Relaxed point defects in SrAs2O6 (P-31m)

Each is one defect in a periodic cell, named by the atoms that it adds and removes. Nearby atoms may have rearranged, and its site needn't be the most stable one. Unless it was free, the lattice is the bulk crystal's, which may come from another functional.

One interstitial He atom (As16HeO48Sr8), relaxed in r2SCAN with the lattice free:
73
Lattice="4.87 8.4352 0 4.87 -8.4352 0 0 0 -10.9682" pbc="T T T"
O 4.304 -4.239 -9.278
O 1.513 -2.618 -9.278
O 6.388 -2.628 -9.265
O 3.956 -1.647 -9.285
O 1.883 -0.025 -9.306
O 6.728 -0.022 -9.265
O 3.944 1.613 -9.306
O 8.794 1.595 -9.285
O 1.495 2.579 -9.306
O 6.375 2.589 -9.278
O 4.312 4.219 -9.285
O 3.945 6.816 -9.265
As 4.868 -5.653 -8.252
As 2.455 -1.423 -8.252
As 2.44 1.389 -8.278
As 4.869 2.807 -8.252
As 4.88 -2.84 -8.236
As 7.311 -1.423 -8.229
As 7.298 1.39 -8.236
As 4.883 5.617 -8.236
O 5.45 -4.253 -7.204
O 3.377 -2.624 -7.203
O 0.952 -1.619 -7.204
O 5.81 -1.645 -7.189
O 3.045 -0.016 -7.245
O 7.868 -0.012 -7.189
O 0.922 1.568 -7.245
O 5.79 1.603 -7.204
O 3.355 2.614 -7.245
O 8.238 2.584 -7.203
O 5.447 4.206 -7.203
O 3.383 5.824 -7.189
Sr 4.89 -0.025 -5.491
He 2.44 1.389 -5.491
Sr 2.44 4.217 -5.491
Sr 7.311 4.201 -5.491
Sr 4.861 8.41 -5.491
O 3.961 -6.832 -3.778
O 4.304 -4.229 -3.78
O 6.368 -2.611 -3.794
O 3.929 -1.619 -3.778
O 6.753 -0.012 -3.794
O 6.383 2.584 -3.78
O 4.301 4.182 -3.778
O 6.374 5.812 -3.78
O 3.941 6.79 -3.794
O 1.836 -0.016 -3.738
O 3.959 1.568 -3.738
O 1.526 2.614 -3.738
As 7.311 -1.423 -2.754
As 4.882 -5.628 -2.73
As 4.868 -2.819 -2.747
As 2.426 -1.423 -2.73
As 2.44 1.389 -2.704
As 7.323 1.39 -2.747
As 4.883 2.783 -2.73
As 4.871 5.595 -2.747
O 3.376 -5.846 -1.704
O 5.439 -4.216 -1.698
O 3.368 -2.618 -1.704
O 5.806 -1.619 -1.718
O 2.998 -0.025 -1.677
O 7.893 -0.022 -1.718
O 0.937 1.613 -1.677
O 5.827 1.595 -1.698
O 3.386 2.579 -1.677
O 5.447 4.196 -1.704
O 3.363 5.807 -1.718
O 5.795 6.788 -1.698
Sr 4.878 -0.019 -0.007
Sr 2.44 4.204 -0.007
Sr 7.311 4.201 -0.007
Sr 4.873 8.417 -0.007
